Relaxed structures: I4/mcm V5Si3(100) on I4/mmm Ca4As2O(001)

1 cell of V5Si3(100) on 2 of Ca4As2O(001), with [001] along [010]; the film is strained by −3.0% and −3.4% in the plane and +1.8% along its normal. The learned potential PET-MAD placed the film on the substrate, for up to three pairs of terminations. DFT then relaxed up to 6 Å on each side of the interface, with the rest of the substrate held and the rest of the film rigid, and the same atoms of each slab alone.

The interface (12 As, 24 Ca, 6 O, 18 Si and 30 V atoms), relaxed in r2SCAN+rVV10:
90
Lattice="4.5304 0 0 0 9.0607 0 0 0 50.4" pbc="T T F"
Ca 0.002 0.004 7.414
Ca 0.002 4.535 7.414
As 2.263 2.263 7.819
As 2.263 6.793 7.819
Ca 2.263 0 9.931
Ca 4.527 2.265 9.934
Ca 2.263 4.531 9.931
O 4.53 4.529 9.884
Ca 4.527 6.795 9.934
O 4.53 9.06 9.884
As 2.265 2.265 12.032
As 2.265 6.795 12.032
Ca 0 0 12.561
Ca 0 4.53 12.561
Ca 2.265 2.265 14.977
Ca 2.265 6.795 14.977
As 0 0 15.506
As 0 4.53 15.506
Ca 2.265 0 17.609
Ca 0 2.265 17.609
O 2.265 2.265 17.609
Ca 2.265 4.53 17.609
Ca 0 6.795 17.609
O 2.265 6.795 17.609
As 0 0 19.711
As 0 4.53 19.711
Ca 2.265 2.265 20.24
Ca 2.265 6.795 20.24
Ca 0 0 22.656
Ca 0 4.53 22.656
As 2.265 2.265 23.185
As 2.265 6.795 23.185
O 4.521 0.014 25.206
O 0.008 4.516 25.201
Ca 2.274 4.546 25.235
Ca 2.255 9.045 25.237
Ca 4.53 2.265 25.268
Ca 4.529 6.795 25.288
As 2.263 6.793 27.311
As 2.263 2.265 27.515
Ca 4.47 0.053 27.753
Ca 0.059 4.48 27.752
V 3.269 6.13 29.691
V 1.249 7.453 29.689
V 3.315 1.702 29.976
V 1.201 2.823 29.977
Si 1.045 5.201 30.486
Si 3.472 8.384 30.484
V 1.16 0.265 31.289
V 3.357 4.259 31.29
Si 2.258 2.262 32.113
Si 4.523 2.262 32.052
V 2.258 6.793 32.072
V 4.523 6.792 32.107
V 3.404 0.234 32.825
V 1.112 4.289 32.825
Si 3.372 5.273 33.646
Si 1.144 8.312 33.646
V 1.115 1.599 34.197
V 3.401 2.925 34.196
V 1.118 6.128 34.725
V 3.397 7.457 34.725
Si 3.392 0.756 35.25
Si 1.125 3.769 35.248
V 3.39 4.743 36.125
V 1.126 8.841 36.126
V 2.258 2.262 36.837
V 4.523 2.263 36.837
Si 2.258 6.792 36.837
Si 4.523 6.793 36.836
V 1.124 4.744 37.548
V 3.392 8.84 37.549
Si 1.125 0.775 38.395
Si 3.387 3.75 38.395
V 3.393 6.103 38.935
V 1.129 7.484 38.934
V 3.392 1.611 39.541
V 1.125 2.916 39.54
Si 1.127 5.297 39.985
Si 3.394 8.29 39.985
V 1.129 0.289 40.759
V 3.392 4.233 40.76
V 2.262 6.793 41.583
V 4.527 6.794 41.586
Si 2.262 2.261 41.762
Si 4.527 2.261 41.765
V 3.395 0.105 42.29
V 1.131 4.417 42.288
Si 3.394 5.108 43.053
Si 1.13 8.477 43.055

The strained slab of I4/mcm V5Si3(100) alone (18 Si and 30 V atoms), relaxed in r2SCAN+rVV10:
48
Lattice="4.5304 0 0 0 9.0607 0 0 0 26.88" pbc="T T F"
V 3.386 6 6.733
V 1.121 7.578 6.734
V 3.387 1.595 7.202
V 1.121 2.922 7.202
Si 1.121 5.286 7.495
Si 3.386 8.293 7.496
V 1.121 0.234 8.334
V 3.386 4.283 8.334
Si 2.254 2.259 9.2
Si 4.519 2.259 9.2
V 2.254 6.789 9.153
V 4.519 6.789 9.153
V 3.386 0.196 9.879
V 1.121 4.322 9.878
Si 3.386 5.277 10.715
Si 1.121 8.302 10.716
V 1.121 1.582 11.284
V 3.386 2.935 11.284
V 1.121 6.119 11.802
V 3.386 7.46 11.802
Si 3.387 0.752 12.324
Si 1.121 3.766 12.323
V 3.385 4.74 13.2
V 1.122 8.838 13.2
V 2.254 2.259 13.911
V 4.519 2.26 13.912
Si 2.253 6.789 13.911
Si 4.519 6.789 13.911
V 1.119 4.741 14.622
V 3.388 8.837 14.624
Si 1.121 0.772 15.469
Si 3.383 3.747 15.469
V 3.388 6.1 16.01
V 1.124 7.481 16.009
V 3.387 1.607 16.616
V 1.121 2.912 16.615
Si 1.123 5.294 17.06
Si 3.39 8.287 17.059
V 1.125 0.286 17.834
V 3.388 4.23 17.834
V 2.257 6.79 18.657
V 4.522 6.79 18.661
Si 2.258 2.257 18.837
Si 4.523 2.258 18.839
V 3.39 0.102 19.365
V 1.127 4.413 19.363
Si 3.39 5.105 20.128
Si 1.126 8.473 20.13

The interface (12 As, 24 Ca, 6 O, 18 Si and 30 V atoms), relaxed in r2SCAN+rVV10:
90
Lattice="4.5304 0 0 0 9.0607 0 0 0 50.4" pbc="T T F"
Ca 0.002 0.004 6.995
Ca 0.002 4.535 6.995
As 2.263 2.263 7.401
As 2.263 6.793 7.401
Ca 2.263 0 9.513
Ca 4.527 2.265 9.516
Ca 2.263 4.531 9.513
O 4.53 4.529 9.466
Ca 4.527 6.795 9.516
O 4.53 9.06 9.466
As 2.265 2.265 11.614
As 2.265 6.795 11.614
Ca 0 0 12.143
Ca 0 4.53 12.143
Ca 2.265 2.265 14.558
Ca 2.265 6.795 14.558
As 0 0 15.088
As 0 4.53 15.088
Ca 2.265 0 17.19
Ca 0 2.265 17.19
O 2.265 2.265 17.19
Ca 2.265 4.53 17.19
Ca 0 6.795 17.19
O 2.265 6.795 17.19
As 0 0 19.293
As 0 4.53 19.293
Ca 2.265 2.265 19.822
Ca 2.265 6.795 19.822
Ca 0 0 22.238
Ca 0 4.53 22.238
As 2.265 2.265 22.767
As 2.265 6.795 22.767
O 4.529 0.009 24.622
Ca 2.263 4.538 24.683
O 4.528 4.524 24.746
Ca 4.529 6.858 24.751
Ca 4.529 2.21 24.852
Ca 2.264 0.005 25.097
As 2.26 6.639 26.952
As 2.262 2.434 27.076
Ca 4.525 4.649 27.073
Ca 4.525 7.773 28.609
V 4.517 2.333 29.071
V 2.251 3.773 29.258
Si 4.516 4.684 30.036
Si 2.25 1.406 30.059
V 2.25 5.579 30.937
V 4.516 0.758 30.997
Si 1.12 7.698 31.447
Si 3.38 7.699 31.444
V 1.128 3.114 31.634
V 3.372 3.113 31.634
V 2.25 0.62 32.427
V 4.515 5.673 32.361
Si 2.25 4.641 33.218
Si 4.515 1.647 33.253
V 2.251 7.026 33.671
V 4.514 8.32 33.668
V 2.25 2.464 34.277
V 4.515 3.825 34.277
Si 2.249 0.102 34.81
Si 4.516 6.182 34.79
V 4.514 1.093 35.678
V 2.25 5.19 35.678
Si 1.117 3.142 36.389
Si 3.382 3.141 36.39
V 1.117 7.673 36.39
V 3.382 7.672 36.39
V 2.248 1.093 37.1
V 4.516 5.19 37.102
Si 4.51 0.101 37.965
Si 2.25 6.183 37.965
V 4.518 2.454 38.478
V 2.252 3.832 38.476
V 4.517 7.019 39.099
V 2.249 8.327 39.098
Si 2.254 1.656 39.516
Si 4.517 4.63 39.516
V 4.519 0.625 40.37
V 2.253 5.657 40.371
V 1.12 3.142 41.137
V 3.384 3.143 41.14
Si 1.12 7.671 41.325
Si 3.384 7.672 41.321
V 2.253 0.746 41.779
V 4.517 5.534 41.78
Si 4.519 1.449 42.746
Si 2.252 4.832 42.75
V 2.25 2.423 43.462
V 4.517 3.858 43.467

The strained slab of I4/mcm V5Si3(100) alone (18 Si and 30 V atoms), relaxed in r2SCAN+rVV10:
48
Lattice="4.5304 0 0 0 9.0607 0 0 0 28" pbc="T T F"
V 4.508 2.421 6.875
V 2.244 3.882 6.875
Si 2.243 1.527 7.641
Si 4.509 4.776 7.641
V 4.509 0.78 8.598
V 2.244 5.522 8.598
Si 1.111 7.682 8.982
Si 3.376 7.682 8.982
V 1.111 3.151 9.279
V 3.376 3.151 9.279
V 2.243 0.62 9.982
V 4.509 5.683 9.983
Si 4.509 1.653 10.864
Si 2.243 4.65 10.865
V 2.244 7.04 11.257
V 4.508 8.323 11.257
V 2.243 2.473 11.899
V 4.508 3.83 11.899
Si 2.243 0.11 12.399
Si 4.509 6.192 12.399
V 4.508 1.103 13.288
V 2.244 5.2 13.289
Si 1.111 3.152 14
Si 3.376 3.151 14
V 1.11 7.683 14
V 3.376 7.682 14
V 2.241 1.103 14.711
V 4.51 5.199 14.712
Si 4.504 0.111 15.575
Si 2.243 6.193 15.576
V 4.512 2.463 16.088
V 2.245 3.842 16.087
V 4.51 7.029 16.709
V 2.243 8.337 16.708
Si 2.248 1.666 17.127
Si 4.511 4.64 17.127
V 4.513 0.634 17.981
V 2.246 5.667 17.981
V 1.113 3.152 18.748
V 3.378 3.153 18.75
Si 1.114 7.681 18.936
Si 3.378 7.682 18.932
V 2.247 0.756 19.39
V 4.51 5.544 19.391
Si 4.512 1.458 20.356
Si 2.246 4.842 20.361
V 2.243 2.433 21.072
V 4.511 3.868 21.077

The interface (12 As, 24 Ca, 6 O, 18 Si and 30 V atoms), relaxed in r2SCAN+rVV10:
90
Lattice="4.5304 0 0 0 9.0607 0 0 0 50.4" pbc="T T F"
Ca 0.002 0.004 7.512
Ca 0.002 4.535 7.512
As 2.263 2.263 7.918
As 2.263 6.793 7.918
Ca 2.263 0 10.03
Ca 4.527 2.265 10.033
Ca 2.263 4.531 10.03
O 4.53 4.529 9.983
Ca 4.527 6.795 10.033
O 4.53 9.06 9.983
As 2.265 2.265 12.131
As 2.265 6.795 12.131
Ca 0 0 12.66
Ca 0 4.53 12.66
Ca 2.265 2.265 15.076
Ca 2.265 6.795 15.076
As 0 0 15.605
As 0 4.53 15.605
Ca 2.265 0 17.707
Ca 0 2.265 17.707
O 2.265 2.265 17.707
Ca 2.265 4.53 17.707
Ca 0 6.795 17.707
O 2.265 6.795 17.707
As 0 0 19.81
As 0 4.53 19.81
Ca 2.265 2.265 20.339
Ca 2.265 6.795 20.339
Ca 0 0 22.755
Ca 0 4.53 22.755
As 2.265 2.265 23.284
As 2.265 6.795 23.284
O 0.001 4.531 25.217
O 0.001 0.001 25.283
Ca 2.266 0.001 25.311
Ca 4.517 2.283 25.334
Ca 0.015 6.78 25.334
Ca 2.266 4.531 25.354
As 2.212 2.295 27.45
As 2.325 6.769 27.449
Ca 4.529 0.001 27.826
Ca 4.527 4.529 28.075
Si 3.396 1.801 29.644
Si 1.158 7.278 29.644
V 1.112 2.415 30.341
V 3.442 6.664 30.344
Si 2.278 4.539 30.821
Si 0.013 4.54 30.935
V 0.013 0.009 31.02
V 2.278 0.009 31.037
V 3.407 2.583 31.897
V 1.15 6.497 31.896
Si 1.141 1.507 32.645
Si 3.416 7.574 32.647
V 1.152 3.894 33.102
V 3.405 5.187 33.102
V 3.409 0.701 33.702
V 1.147 8.381 33.702
Si 3.415 3.049 34.264
Si 1.143 6.032 34.263
V 1.147 2.059 35.115
V 3.41 7.022 35.115
Si 0.013 0.011 35.826
Si 2.278 0.01 35.827
V 0.013 4.541 35.827
V 2.278 4.54 35.827
V 3.412 2.058 36.539
V 1.144 7.023 36.537
Si 1.147 3.034 37.415
Si 3.409 6.048 37.415
V 1.147 0.69 37.936
V 3.412 8.394 37.938
V 3.413 3.853 38.418
V 1.146 5.231 38.418
Si 3.412 1.516 39.014
Si 1.147 7.568 39.013
V 1.147 2.461 39.84
V 3.413 6.621 39.838
Si 0.014 4.54 40.487
Si 2.28 4.542 40.484
V 0.015 0.012 40.602
V 2.278 0.011 40.602
V 3.409 2.529 41.37
V 1.148 6.554 41.368
Si 1.146 1.546 42.215
Si 3.413 7.535 42.212
V 1.15 3.923 42.505
V 3.408 5.154 42.507
V 3.413 0.794 42.989
V 1.145 8.286 42.983

The strained slab of I4/mcm V5Si3(100) alone (18 Si and 30 V atoms), relaxed in r2SCAN+rVV10:
48
Lattice="4.5304 0 0 0 9.0607 0 0 0 26.88" pbc="T T F"
Si 3.411 1.736 6.723
Si 1.145 7.356 6.724
V 1.146 2.398 7.509
V 3.411 6.691 7.509
Si 0.013 4.544 7.988
Si 2.278 4.544 7.988
V 0.011 0.015 8.156
V 2.281 0.014 8.155
V 3.411 2.597 9.028
V 1.146 6.492 9.028
Si 1.146 1.504 9.789
Si 3.411 7.583 9.79
V 1.146 3.895 10.243
V 3.411 5.193 10.243
V 3.41 0.711 10.85
V 1.145 8.378 10.85
Si 3.412 3.058 11.403
Si 1.145 6.03 11.402
V 1.146 2.063 12.258
V 3.41 7.026 12.257
Si 0.013 0.014 12.969
Si 2.278 0.013 12.969
V 0.013 4.545 12.969
V 2.278 4.544 12.969
V 3.412 2.062 13.681
V 1.144 7.027 13.68
Si 1.147 3.038 14.558
Si 3.409 6.051 14.557
V 1.147 0.694 15.078
V 3.412 8.397 15.08
V 3.413 3.856 15.561
V 1.146 5.235 15.56
Si 3.411 1.52 16.156
Si 1.147 7.572 16.156
V 1.146 2.464 16.982
V 3.413 6.624 16.98
Si 0.014 4.544 17.629
Si 2.28 4.546 17.627
V 0.015 0.016 17.744
V 2.278 0.015 17.745
V 3.409 2.533 18.513
V 1.148 6.558 18.51
Si 1.146 1.55 19.357
Si 3.413 7.539 19.354
V 1.149 3.927 19.648
V 3.408 5.157 19.649
V 3.413 0.798 20.131
V 1.145 8.29 20.125
